Relaxed structures from a DFT study of B on Se's site in free-standing monolayer 2H-MoSe2

They can include metastable forms and reference structures, such as a clean host or a free molecule. Learned potentials proposed many of the starting structures, and made any amorphous part.

A slab (BMo36Se71, charge +2, net moment 1 μB), relaxed in r2SCAN+rVV10:
108
Lattice="19.822 0 0 -9.911 17.1663 0 0 0 19" pbc="T T F"
Se -0.014 1.899 7.832
Se 3.381 1.887 7.774
Se 16.456 1.898 7.784
Se 1.673 4.847 7.771
Se 4.982 4.784 7.85
Se 8.219 16.162 7.782
Se 6.639 1.906 7.865
Se 9.913 1.906 7.882
Se 13.195 1.913 7.878
Se -1.675 4.766 7.853
Se 8.278 4.776 7.882
Se 11.567 4.773 7.892
Se 14.857 4.771 7.887
Se -3.311 7.629 7.893
Se -0.011 7.642 7.872
Se 6.624 7.641 7.881
Se 9.919 7.634 7.896
Se 13.217 7.636 7.906
Se 3.319 7.657 7.865
Se -4.962 10.487 7.905
Se -1.661 10.489 7.898
Se 1.648 10.492 7.882
Se 4.955 10.493 7.882
Se 8.266 10.49 7.892
Se 11.57 10.488 7.906
Se -6.611 13.344 7.894
Se -3.309 13.344 7.898
Se -0.011 13.345 7.888
Se 3.293 13.345 7.876
Se 6.603 13.33 7.878
Se 9.908 13.34 7.886
Se -8.272 16.193 7.855
Se -4.95 16.197 7.872
Se -1.652 16.208 7.882
Se 1.641 16.205 7.877
Se 4.935 16.201 7.869
Mo 1.768 2.931 9.388
Mo 3.303 0.027 9.501
Mo 6.602 0.002 9.532
Mo 13.202 0.003 9.531
Mo 16.547 0.015 9.485
Mo 14.871 2.848 9.529
Mo 18.065 2.798 9.462
Mo 4.968 2.866 9.498
Mo 8.267 2.866 9.539
Mo 11.557 2.862 9.547
Mo -3.3 5.713 9.542
Mo 0.025 5.707 9.499
Mo 3.313 5.729 9.498
Mo 6.615 5.726 9.531
Mo 1.651 8.578 9.532
Mo 4.964 8.587 9.539
Mo 0.001 11.439 9.55
Mo 3.301 11.444 9.542
Mo 6.605 11.437 9.547
Mo -1.656 14.308 9.55
Mo 1.646 14.301 9.542
Mo 4.952 14.292 9.531
Mo 8.251 14.314 9.528
Mo 11.556 14.31 9.541
Mo 9.8 17.104 9.462
Mo -0.001 17.164 9.542
Mo 9.92 5.725 9.553
Mo 13.216 5.721 9.557
Mo -4.949 8.58 9.567
Mo -1.656 8.573 9.55
Mo 8.266 8.588 9.553
Mo 11.561 8.581 9.566
Mo -6.606 11.45 9.567
Mo -3.312 11.439 9.562
Mo 9.911 11.445 9.557
Mo -4.967 14.307 9.55
B 0.131 1.974 10.138
Se 3.273 1.933 11.149
Se -1.614 4.69 11.139
Se 1.659 4.729 11.15
Se -8.308 16.281 11.139
Se 6.597 1.916 11.185
Se 9.906 1.904 11.205
Se 13.215 1.902 11.194
Se 16.541 1.876 11.19
Se 4.953 4.767 11.169
Se 8.257 4.771 11.202
Se 11.565 4.763 11.216
Se 14.873 4.751 11.202
Se -3.293 7.608 11.218
Se 0.008 7.598 11.185
Se 3.306 7.616 11.184
Se 6.609 7.626 11.202
Se 9.908 7.627 11.221
Se 13.218 7.626 11.224
Se -4.957 10.489 11.229
Se -1.649 10.483 11.212
Se 1.654 10.478 11.202
Se 4.95 10.487 11.205
Se 8.256 10.494 11.216
Se 11.562 10.493 11.223
Se -0.003 13.35 11.208
Se -6.62 13.371 11.218
Se -3.309 13.357 11.212
Se 3.302 13.354 11.2
Se 6.603 13.354 11.193
Se 9.899 13.364 11.203
Se -4.978 16.234 11.186
Se -1.661 16.221 11.202
Se 1.653 16.209 11.2
Se 4.973 16.222 11.161
Se 8.243 16.246 11.192

A slab (BMo36Se71, charge +1), relaxed in r2SCAN+rVV10:
108
Lattice="19.822 0 0 -9.911 17.1663 0 0 0 19" pbc="T T F"
Se 0.001 1.921 7.835
Se -1.677 4.829 7.785
Se 1.677 4.826 7.789
Se -8.2 16.154 7.776
Se 8.203 16.156 7.779
Se 3.311 1.929 7.856
Se 6.613 1.914 7.896
Se 9.911 1.91 7.906
Se 13.209 1.914 7.896
Se 16.511 1.929 7.857
Se 4.963 4.772 7.889
Se 8.262 4.764 7.905
Se 11.559 4.764 7.904
Se 14.857 4.773 7.887
Se -3.318 7.645 7.877
Se 0.001 7.65 7.869
Se 3.318 7.644 7.879
Se 6.613 7.623 7.893
Se 9.91 7.616 7.896
Se 13.208 7.623 7.892
Se -4.954 10.486 7.883
Se -1.653 10.503 7.877
Se 1.654 10.503 7.878
Se 4.954 10.486 7.884
Se 8.255 10.47 7.882
Se 11.566 10.471 7.881
Se -6.592 13.324 7.865
Se 6.593 13.324 7.866
Se 9.911 13.318 7.853
Se -3.297 13.354 7.882
Se 0.001 13.361 7.889
Se 3.299 13.354 7.883
Se -4.939 16.212 7.874
Se -1.649 16.221 7.897
Se 1.651 16.221 7.897
Se 4.941 16.212 7.875
Mo 9.915 17.032 9.392
Mo 6.601 0.007 9.549
Mo 13.223 0.007 9.55
Mo 4.946 2.858 9.542
Mo 14.877 2.861 9.541
Mo -1.647 2.985 9.463
Mo 1.647 2.979 9.465
Mo -3.297 5.727 9.527
Mo -0.002 5.69 9.485
Mo 3.295 5.727 9.529
Mo -1.658 8.592 9.53
Mo 1.658 8.592 9.53
Mo 4.96 8.584 9.547
Mo 14.862 8.584 9.545
Mo -3.305 11.447 9.541
Mo 0 11.447 9.54
Mo 3.306 11.447 9.542
Mo 6.607 11.436 9.539
Mo 9.911 11.43 9.53
Mo 13.215 11.436 9.538
Mo -4.96 14.302 9.531
Mo -1.653 14.309 9.548
Mo 1.655 14.309 9.549
Mo 4.962 14.303 9.533
Mo 8.258 14.292 9.499
Mo 11.565 14.291 9.498
Mo -6.63 17.153 9.5
Mo 6.63 17.155 9.502
Mo 9.912 0.003 9.56
Mo 8.258 2.859 9.565
Mo 11.565 2.86 9.565
Mo 6.605 5.721 9.556
Mo 9.911 5.719 9.563
Mo 13.216 5.721 9.555
Mo 8.261 8.576 9.552
Mo 11.56 8.576 9.551
B -0.008 1.758 10.146
Se 3.218 1.914 11.139
Se 16.604 1.917 11.14
Se -8.293 16.225 11.15
Se 8.296 16.226 11.149
Se 6.588 1.908 11.214
Se 9.911 1.905 11.224
Se 13.235 1.91 11.214
Se -1.619 4.768 11.188
Se 1.616 4.766 11.187
Se 4.939 4.769 11.201
Se 8.254 4.767 11.221
Se 11.567 4.768 11.221
Se 14.882 4.77 11.2
Se -3.298 7.633 11.191
Se 0 7.607 11.161
Se 3.298 7.633 11.193
Se 6.605 7.63 11.212
Se 9.911 7.628 11.217
Se 13.216 7.63 11.211
Se -4.956 10.493 11.202
Se -1.651 10.491 11.196
Se 1.651 10.491 11.197
Se 4.957 10.493 11.203
Se 8.261 10.49 11.201
Se 11.561 10.49 11.2
Se 9.912 13.349 11.167
Se -6.62 13.355 11.184
Se -3.312 13.355 11.199
Se 0 13.351 11.204
Se 3.314 13.356 11.2
Se 6.622 13.355 11.185
Se -4.985 16.217 11.182
Se -1.66 16.213 11.21
Se 1.662 16.214 11.211
Se 4.986 16.218 11.184

A slab (BMo36Se71, charge +1, net moment 2 μB), relaxed in r2SCAN+rVV10:
108
Lattice="19.822 0 0 -9.911 17.1663 0 0 0 19" pbc="T T F"
Se 0 1.907 7.82
Se 3.361 1.898 7.794
Se 16.461 1.898 7.795
Se -1.673 4.821 7.795
Se 1.673 4.822 7.794
Se -8.223 16.166 7.794
Se 8.222 16.166 7.794
Se 6.63 1.91 7.868
Se 9.911 1.908 7.879
Se 13.193 1.91 7.869
Se 4.971 4.776 7.863
Se 8.266 4.771 7.882
Se 11.557 4.771 7.882
Se 14.852 4.776 7.863
Se -3.317 7.646 7.869
Se 3.317 7.647 7.868
Se 6.614 7.633 7.882
Se 9.911 7.629 7.884
Se 13.209 7.633 7.882
Se 0 7.651 7.859
Se -4.956 10.489 7.879
Se -1.653 10.496 7.876
Se 1.653 10.496 7.876
Se 4.956 10.489 7.879
Se 8.259 10.482 7.882
Se 11.564 10.482 7.882
Se -6.599 13.33 7.868
Se -3.299 13.346 7.876
Se 3.299 13.346 7.876
Se 6.599 13.33 7.868
Se 9.911 13.333 7.863
Se 0 13.351 7.878
Se -4.937 16.201 7.859
Se -1.646 16.21 7.876
Se 1.646 16.21 7.876
Se 4.936 16.201 7.859
Mo 1.732 2.906 9.421
Mo 18.092 2.905 9.423
Mo 9.911 17.073 9.421
Mo 3.297 0.003 9.485
Mo 6.609 0.003 9.526
Mo 9.911 0.001 9.537
Mo 13.213 0.003 9.526
Mo 16.524 0.002 9.486
Mo 4.959 2.857 9.51
Mo 8.264 2.862 9.539
Mo 11.558 2.862 9.539
Mo 14.863 2.857 9.51
Mo -3.303 5.725 9.51
Mo 0.001 5.715 9.486
Mo 3.303 5.726 9.51
Mo 6.609 5.722 9.535
Mo 9.911 5.725 9.544
Mo 13.213 5.722 9.536
Mo -1.655 8.582 9.527
Mo 1.656 8.582 9.526
Mo 4.959 8.586 9.539
Mo 8.262 8.581 9.544
Mo 11.56 8.58 9.544
Mo 14.863 8.585 9.539
Mo -3.305 11.442 9.538
Mo 0 11.444 9.536
Mo 3.305 11.442 9.537
Mo 6.606 11.438 9.539
Mo 9.911 11.441 9.535
Mo 13.215 11.439 9.539
Mo -8.255 14.303 9.51
Mo -4.958 14.301 9.526
Mo -1.652 14.304 9.536
Mo 1.652 14.304 9.536
Mo 4.958 14.301 9.526
Mo 8.255 14.302 9.509
B 0.002 1.906 10.112
Se 3.262 1.907 11.143
Se 16.56 1.906 11.144
Se -1.63 4.732 11.144
Se 1.632 4.732 11.143
Se -8.28 16.248 11.143
Se 8.279 16.247 11.143
Se 6.599 1.909 11.184
Se 9.911 1.906 11.2
Se 13.224 1.908 11.185
Se 4.947 4.763 11.176
Se 8.257 4.768 11.199
Se 11.565 4.767 11.199
Se 14.875 4.762 11.177
Se -3.301 7.62 11.185
Se 0 7.609 11.168
Se 3.301 7.62 11.185
Se 6.606 7.627 11.199
Se 9.911 7.629 11.206
Se 13.216 7.627 11.199
Se -4.955 10.49 11.2
Se -1.651 10.485 11.192
Se 1.651 10.485 11.192
Se 4.955 10.49 11.2
Se 8.26 10.492 11.199
Se 11.562 10.491 11.199
Se -6.613 13.358 11.185
Se -3.308 13.354 11.192
Se 0 13.351 11.195
Se 3.308 13.354 11.192
Se 6.613 13.357 11.184
Se 9.911 13.361 11.176
Se -4.973 16.222 11.167
Se -1.657 16.214 11.192
Se 1.657 16.214 11.192
Se 4.973 16.221 11.168

A slab (BMo36Se71, net moment 1 μB), relaxed in r2SCAN+rVV10:
108
Lattice="19.822 0 0 -9.911 17.1663 0 0 0 19" pbc="T T F"
Se 0.003 1.91 7.812
Se 3.341 1.901 7.822
Se 16.481 1.906 7.82
Se -1.67 4.84 7.785
Se 1.667 4.81 7.812
Se -8.204 16.16 7.788
Se 8.233 16.175 7.813
Se 6.622 1.906 7.885
Se 9.91 1.908 7.9
Se 13.199 1.908 7.883
Se 4.957 4.768 7.886
Se 8.257 4.767 7.901
Se 11.554 4.767 7.897
Se 14.853 4.776 7.873
Se 3.312 7.643 7.882
Se 6.607 7.627 7.9
Se 9.906 7.625 7.902
Se 13.207 7.631 7.891
Se -3.316 7.652 7.872
Se 0.003 7.656 7.866
Se -4.954 10.491 7.888
Se -1.649 10.502 7.883
Se 1.657 10.5 7.889
Se 4.956 10.489 7.898
Se 8.255 10.481 7.895
Se 11.562 10.481 7.891
Se -6.592 13.329 7.873
Se -3.293 13.349 7.884
Se 6.6 13.335 7.881
Se 9.912 13.333 7.872
Se 0.006 13.356 7.893
Se 3.304 13.351 7.893
Se -4.931 16.202 7.869
Se -1.642 16.213 7.892
Se 1.652 16.214 7.894
Se 4.944 16.206 7.875
Mo -1.686 2.938 9.424
Mo 1.682 2.893 9.437
Mo 9.949 17.09 9.419
Mo 6.611 0.001 9.541
Mo 13.22 0.005 9.543
Mo 16.528 0.002 9.502
Mo 4.95 2.845 9.527
Mo 14.869 2.858 9.519
Mo -3.3 5.732 9.51
Mo -0.016 5.717 9.487
Mo 3.287 5.726 9.524
Mo 13.213 5.723 9.545
Mo -4.958 8.585 9.544
Mo -1.655 8.59 9.531
Mo 1.655 8.587 9.537
Mo -6.606 11.44 9.545
Mo -3.301 11.445 9.545
Mo 0.002 11.446 9.547
Mo 9.911 11.439 9.544
Mo -8.249 14.3 9.51
Mo -4.951 14.299 9.533
Mo -1.649 14.306 9.549
Mo 4.962 14.306 9.542
Mo 8.259 14.305 9.517
Mo -6.619 17.151 9.492
Mo 9.914 0 9.555
Mo 8.257 2.858 9.557
Mo 11.564 2.86 9.554
Mo 6.601 5.718 9.553
Mo 9.908 5.719 9.559
Mo 4.953 8.582 9.554
Mo 8.256 8.58 9.558
Mo 11.561 8.58 9.554
Mo 3.306 11.447 9.553
Mo 6.608 11.443 9.553
Mo 1.657 14.308 9.552
B -0.076 1.846 10.21
Se 3.237 1.896 11.142
Se 16.585 1.922 11.143
Se 1.608 4.725 11.148
Se 8.303 16.257 11.146
Se 6.591 1.903 11.202
Se 9.912 1.906 11.214
Se 13.236 1.912 11.201
Se -1.631 4.744 11.159
Se 4.93 4.754 11.189
Se 8.251 4.765 11.215
Se 11.568 4.767 11.211
Se 14.883 4.766 11.18
Se -3.297 7.623 11.188
Se -0.004 7.61 11.17
Se 3.292 7.619 11.199
Se 6.6 7.623 11.214
Se 9.91 7.628 11.215
Se 13.218 7.627 11.206
Se -4.953 10.491 11.203
Se -1.65 10.487 11.2
Se 1.651 10.487 11.204
Se 4.955 10.491 11.212
Se 8.261 10.493 11.21
Se 11.563 10.493 11.206
Se -6.611 13.359 11.189
Se -3.306 13.354 11.201
Se 0.002 13.352 11.207
Se 3.313 13.357 11.207
Se 6.622 13.365 11.199
Se 9.917 13.364 11.179
Se -8.276 16.24 11.158
Se -4.975 16.217 11.175
Se -1.655 16.213 11.207
Se 1.663 16.216 11.208
Se 4.982 16.226 11.184

A slab (BMo36Se71, charge +1), relaxed in HSE06:
108
Lattice="19.6876 0 0 -9.8438 17.05 0 0 0 19" pbc="T T F"
Se 0.001 1.907 7.846
Se -1.664 4.794 7.792
Se 1.666 4.794 7.793
Se -8.142 16.041 7.78
Se 8.142 16.041 7.78
Se 3.285 1.921 7.869
Se 6.567 1.902 7.906
Se 9.844 1.899 7.918
Se 13.121 1.902 7.906
Se 16.403 1.921 7.869
Se 4.93 4.741 7.897
Se 8.206 4.732 7.916
Se 11.482 4.732 7.915
Se 14.759 4.741 7.897
Se -3.296 7.593 7.885
Se 0 7.6 7.874
Se 3.296 7.593 7.885
Se 6.568 7.571 7.902
Se 9.844 7.564 7.906
Se 13.12 7.571 7.901
Se -4.92 10.415 7.891
Se -1.642 10.433 7.885
Se 1.642 10.433 7.885
Se 4.92 10.415 7.891
Se 8.199 10.398 7.889
Se 11.488 10.398 7.889
Se -6.546 13.232 7.872
Se 6.545 13.232 7.872
Se 9.844 13.225 7.86
Se -3.276 13.265 7.891
Se 0 13.273 7.898
Se 3.276 13.265 7.891
Se -4.908 16.105 7.884
Se -1.639 16.113 7.908
Se 1.639 16.113 7.908
Se 4.908 16.105 7.884
Mo 9.844 16.909 9.389
Mo 4.911 2.845 9.545
Mo 14.777 2.845 9.544
Mo -1.623 2.972 9.467
Mo 1.624 2.972 9.467
Mo -3.27 5.688 9.529
Mo 0 5.653 9.484
Mo 3.271 5.688 9.529
Mo -1.647 8.534 9.529
Mo 1.647 8.534 9.529
Mo 4.926 8.525 9.547
Mo 14.762 8.525 9.546
Mo -3.283 11.37 9.542
Mo 0 11.371 9.541
Mo 3.283 11.37 9.542
Mo 6.562 11.358 9.539
Mo 9.844 11.352 9.53
Mo 13.126 11.358 9.539
Mo -4.928 14.208 9.533
Mo 4.928 14.207 9.533
Mo 8.201 14.192 9.498
Mo 11.487 14.192 9.498
Mo -6.59 17.038 9.502
Mo 6.59 17.038 9.502
Mo 6.553 0.009 9.552
Mo 9.844 0.005 9.564
Mo 13.135 0.009 9.552
Mo 8.2 2.841 9.569
Mo 11.489 2.841 9.569
Mo 6.559 5.682 9.558
Mo 9.844 5.68 9.567
Mo 13.129 5.682 9.558
Mo 8.204 8.517 9.553
Mo 11.484 8.517 9.553
Mo -1.644 14.213 9.551
Mo 1.644 14.213 9.551
B 0 1.726 10.157
Se 3.192 1.905 11.133
Se 16.497 1.905 11.132
Se -8.239 16.11 11.143
Se 8.239 16.109 11.143
Se 6.54 1.897 11.211
Se 9.844 1.894 11.22
Se 13.148 1.897 11.211
Se -1.602 4.74 11.186
Se 1.603 4.741 11.186
Se 4.904 4.739 11.197
Se 8.198 4.737 11.217
Se 11.491 4.737 11.217
Se 14.785 4.739 11.197
Se -3.274 7.582 11.186
Se 0 7.559 11.153
Se 3.274 7.582 11.186
Se 6.56 7.579 11.207
Se 9.844 7.578 11.211
Se 13.128 7.579 11.207
Se -4.922 10.422 11.195
Se -1.64 10.421 11.189
Se 1.64 10.421 11.189
Se 4.922 10.422 11.195
Se 8.205 10.419 11.194
Se 11.483 10.419 11.194
Se -6.576 13.264 11.177
Se -3.292 13.266 11.193
Se 0 13.262 11.198
Se 3.291 13.265 11.194
Se 6.576 13.264 11.177
Se 9.844 13.258 11.159
Se -4.955 16.109 11.177
Se -1.651 16.105 11.206
Se 1.651 16.105 11.206
Se 4.955 16.109 11.176

A slab (BMo36Se71, charge +1, net moment 2 μB), relaxed in HSE06:
108
Lattice="19.6876 0 0 -9.8438 17.05 0 0 0 19" pbc="T T F"
Se 0.001 1.894 7.832
Se 3.341 1.886 7.802
Se 16.348 1.885 7.802
Se -1.662 4.791 7.802
Se 1.663 4.792 7.801
Se -8.167 16.056 7.802
Se 8.166 16.055 7.802
Se 6.585 1.897 7.877
Se 9.843 1.895 7.887
Se 13.103 1.897 7.876
Se 4.937 4.744 7.871
Se 8.21 4.739 7.889
Se 11.478 4.739 7.889
Se 14.752 4.744 7.87
Se -3.294 7.595 7.876
Se 0 7.6 7.865
Se 3.295 7.596 7.875
Se 6.569 7.582 7.889
Se 9.844 7.577 7.892
Se 13.119 7.582 7.889
Se -4.923 10.419 7.887
Se -1.642 10.425 7.883
Se 1.642 10.425 7.882
Se 4.923 10.419 7.886
Se 8.203 10.412 7.889
Se 11.485 10.412 7.889
Se -6.554 13.241 7.877
Se 6.554 13.24 7.875
Se 9.844 13.244 7.871
Se -3.278 13.257 7.884
Se -0.001 13.261 7.886
Se 3.277 13.257 7.883
Se -4.905 16.093 7.868
Se -1.636 16.101 7.884
Se 1.634 16.101 7.883
Se 4.903 16.091 7.866
Mo 1.722 2.888 9.423
Mo 17.969 2.887 9.424
Mo 9.845 16.957 9.424
Mo 3.274 0.005 9.488
Mo 6.563 0.003 9.528
Mo 9.843 0.002 9.538
Mo 13.124 0.002 9.526
Mo 16.41 0.001 9.487
Mo 4.926 2.84 9.512
Mo 8.207 2.843 9.54
Mo 11.481 2.843 9.539
Mo 14.762 2.84 9.51
Mo -3.282 5.687 9.51
Mo 0.001 5.679 9.487
Mo 3.283 5.689 9.51
Mo 6.564 5.684 9.536
Mo 9.844 5.686 9.544
Mo 13.125 5.684 9.535
Mo -4.925 8.527 9.539
Mo -1.643 8.524 9.526
Mo 1.644 8.525 9.526
Mo 4.926 8.528 9.538
Mo 8.206 8.523 9.544
Mo 11.482 8.523 9.544
Mo -3.283 11.366 9.538
Mo 0 11.367 9.536
Mo 3.283 11.366 9.537
Mo 6.562 11.362 9.538
Mo 9.844 11.365 9.535
Mo 13.126 11.362 9.539
Mo -8.2 14.206 9.511
Mo -4.924 14.206 9.528
Mo -1.641 14.208 9.537
Mo 1.641 14.208 9.536
Mo 4.924 14.205 9.526
Mo 8.2 14.204 9.511
B 0.005 1.893 10.124
Se 3.242 1.895 11.14
Se 16.444 1.892 11.138
Se -1.62 4.704 11.138
Se 1.622 4.705 11.138
Se -8.223 16.136 11.14
Se 8.221 16.134 11.138
Se 6.554 1.897 11.179
Se 9.844 1.894 11.193
Se 13.134 1.896 11.178
Se 4.914 4.732 11.171
Se 8.202 4.736 11.193
Se 11.487 4.736 11.192
Se 14.775 4.731 11.171
Se -3.278 7.569 11.178
Se 0.001 7.559 11.161
Se 3.279 7.57 11.178
Se 6.562 7.576 11.192
Se 9.844 7.578 11.199
Se 13.127 7.576 11.192
Se -4.921 10.419 11.193
Se -1.64 10.414 11.185
Se 1.64 10.414 11.185
Se 4.921 10.42 11.192
Se 8.204 10.421 11.192
Se 11.483 10.421 11.192
Se -6.569 13.267 11.179
Se -3.286 13.264 11.186
Se 0 13.261 11.188
Se 3.285 13.264 11.185
Se 6.568 13.266 11.178
Se 9.844 13.27 11.171
Se -4.94 16.113 11.162
Se -1.646 16.105 11.186
Se 1.645 16.105 11.185
Se 4.938 16.111 11.162

A slab (BMo36Se71, charge +1), relaxed in HSE06:
108
Lattice="19.6876 0 0 -9.8438 17.05 0 0 0 19" pbc="T T F"
Se 0 1.909 7.848
Se -1.665 4.79 7.799
Se 1.665 4.794 7.793
Se -8.144 16.044 7.784
Se 8.139 16.04 7.779
Se 3.285 1.921 7.872
Se 6.568 1.902 7.908
Se 9.844 1.899 7.919
Se 13.121 1.902 7.907
Se 16.403 1.921 7.871
Se 4.931 4.742 7.898
Se 8.207 4.732 7.917
Se 11.483 4.732 7.917
Se 14.759 4.74 7.901
Se -3.295 7.591 7.888
Se 0 7.599 7.876
Se 3.296 7.593 7.886
Se 6.569 7.571 7.902
Se 9.845 7.564 7.908
Se 13.121 7.57 7.904
Se -4.92 10.414 7.894
Se -1.643 10.432 7.887
Se 1.642 10.433 7.886
Se 4.92 10.415 7.892
Se 8.2 10.398 7.89
Se 11.489 10.398 7.891
Se -6.546 13.233 7.874
Se 6.545 13.232 7.872
Se 9.844 13.226 7.861
Se -3.277 13.265 7.893
Se -0.001 13.272 7.899
Se 3.275 13.265 7.891
Se -4.909 16.106 7.887
Se -1.64 16.113 7.909
Se 1.638 16.113 7.909
Se 4.907 16.105 7.885
Mo 9.837 16.911 9.39
Mo 4.912 2.846 9.546
Mo 14.776 2.843 9.547
Mo -1.624 2.967 9.471
Mo 1.625 2.975 9.471
Mo -3.269 5.687 9.533
Mo 0.003 5.652 9.487
Mo 3.272 5.688 9.53
Mo -1.647 8.533 9.532
Mo 1.647 8.533 9.53
Mo 4.926 8.525 9.547
Mo 14.763 8.525 9.549
Mo -3.283 11.37 9.544
Mo 0 11.371 9.542
Mo 3.282 11.37 9.542
Mo 6.562 11.358 9.539
Mo 9.844 11.352 9.531
Mo 13.126 11.359 9.541
Mo -4.929 14.208 9.535
Mo 4.927 14.206 9.533
Mo 8.199 14.192 9.498
Mo 11.487 14.193 9.5
Mo -6.59 17.041 9.506
Mo 6.591 17.038 9.503
Mo 6.553 0.009 9.554
Mo 9.843 0.004 9.565
Mo 13.133 0.008 9.553
Mo 8.2 2.841 9.57
Mo 11.489 2.841 9.571
Mo 6.56 5.683 9.559
Mo 9.845 5.68 9.568
Mo 13.13 5.682 9.561
Mo 8.205 8.518 9.554
Mo 11.485 8.518 9.555
Mo -1.644 14.213 9.552
Mo 1.643 14.213 9.551
B 0.015 1.726 10.165
Se 3.195 1.907 11.137
Se 16.495 1.902 11.134
Se -8.242 16.111 11.143
Se 8.237 16.108 11.145
Se 6.541 1.898 11.212
Se 9.844 1.894 11.221
Se 13.147 1.896 11.213
Se -1.601 4.739 11.188
Se 1.605 4.742 11.19
Se 4.905 4.74 11.198
Se 8.198 4.737 11.218
Se 11.491 4.736 11.219
Se 14.785 4.737 11.2
Se -3.274 7.582 11.189
Se 0.001 7.559 11.155
Se 3.275 7.582 11.186
Se 6.56 7.58 11.207
Se 9.844 7.578 11.213
Se 13.128 7.579 11.209
Se -4.922 10.422 11.197
Se -1.64 10.42 11.191
Se 1.64 10.42 11.19
Se 4.923 10.422 11.195
Se 8.205 10.42 11.194
Se 11.483 10.42 11.195
Se -6.576 13.264 11.18
Se -3.292 13.266 11.196
Se 0 13.262 11.199
Se 3.291 13.265 11.194
Se 6.575 13.263 11.177
Se 9.843 13.259 11.159
Se -4.955 16.109 11.179
Se -1.651 16.105 11.208
Se 1.65 16.104 11.207
Se 4.954 16.108 11.177

A slab (BMo36Se71, net moment 1 μB), relaxed in HSE06:
108
Lattice="19.6876 0 0 -9.8438 17.05 0 0 0 19" pbc="T T F"
Se 0.001 1.897 7.819
Se 3.319 1.887 7.827
Se 16.366 1.897 7.825
Se -1.661 4.812 7.791
Se 1.654 4.779 7.819
Se -8.145 16.046 7.791
Se 8.178 16.063 7.818
Se 6.577 1.893 7.892
Se 9.843 1.895 7.909
Se 13.109 1.897 7.891
Se 4.922 4.736 7.894
Se 8.2 4.735 7.909
Se 11.475 4.736 7.906
Se 14.751 4.746 7.882
Se -3.294 7.603 7.881
Se 0.002 7.606 7.875
Se 3.288 7.592 7.89
Se 6.561 7.575 7.908
Se 9.838 7.573 7.91
Se 13.117 7.58 7.9
Se -4.92 10.42 7.897
Se -1.638 10.432 7.892
Se 1.646 10.43 7.898
Se 4.922 10.418 7.906
Se 8.198 10.409 7.904
Se 11.483 10.409 7.899
Se -6.546 13.237 7.88
Se 6.555 13.245 7.889
Se 9.845 13.241 7.879
Se -3.269 13.258 7.892
Se 0.007 13.266 7.902
Se 3.282 13.262 7.901
Se -4.897 16.091 7.876
Se -1.63 16.103 7.9
Se 1.642 16.104 7.903
Se 4.912 16.098 7.883
Mo -1.676 2.921 9.422
Mo 1.67 2.872 9.433
Mo 9.884 16.973 9.417
Mo 6.566 0.001 9.541
Mo 13.132 0.006 9.544
Mo 16.421 0.006 9.501
Mo 4.916 2.825 9.526
Mo 14.768 2.841 9.521
Mo -3.279 5.695 9.512
Mo -0.02 5.679 9.488
Mo 3.263 5.688 9.525
Mo 13.122 5.685 9.547
Mo -4.925 8.527 9.546
Mo -1.645 8.533 9.533
Mo 1.644 8.529 9.539
Mo -6.562 11.362 9.546
Mo -3.278 11.369 9.547
Mo 0.002 11.37 9.549
Mo 9.843 11.361 9.545
Mo -8.193 14.203 9.509
Mo -4.917 14.201 9.533
Mo 4.93 14.211 9.543
Mo 8.204 14.208 9.517
Mo -6.576 17.032 9.49
Mo 9.848 0 9.556
Mo 8.2 2.839 9.558
Mo 11.485 2.842 9.556
Mo 6.555 5.679 9.554
Mo 9.839 5.68 9.561
Mo 4.919 8.523 9.556
Mo 8.199 8.521 9.56
Mo 11.482 8.523 9.556
Mo 3.283 11.37 9.554
Mo 6.563 11.366 9.554
Mo -1.637 14.209 9.55
Mo 1.647 14.212 9.554
B -0.089 1.828 10.218
Se 3.215 1.881 11.134
Se 16.473 1.911 11.137
Se 1.595 4.692 11.14
Se 8.25 16.147 11.138
Se 6.545 1.89 11.196
Se 9.844 1.894 11.208
Se 13.146 1.9 11.195
Se -1.623 4.714 11.154
Se 4.894 4.721 11.182
Se 8.193 4.732 11.209
Se 11.488 4.736 11.206
Se 14.782 4.735 11.175
Se -3.276 7.572 11.183
Se -0.005 7.558 11.165
Se 3.268 7.566 11.194
Se 6.554 7.571 11.208
Se 9.842 7.576 11.209
Se 13.128 7.576 11.201
Se -4.92 10.42 11.197
Se -1.639 10.416 11.195
Se 1.64 10.416 11.199
Se 4.922 10.42 11.206
Se 8.205 10.422 11.204
Se 11.484 10.422 11.2
Se -6.566 13.268 11.182
Se -3.284 13.264 11.196
Se 0.003 13.263 11.201
Se 3.292 13.269 11.201
Se 6.578 13.276 11.192
Se 9.85 13.273 11.172
Se -8.218 16.127 11.151
Se -4.942 16.107 11.167
Se -1.644 16.104 11.2
Se 1.653 16.108 11.202
Se 4.952 16.119 11.176
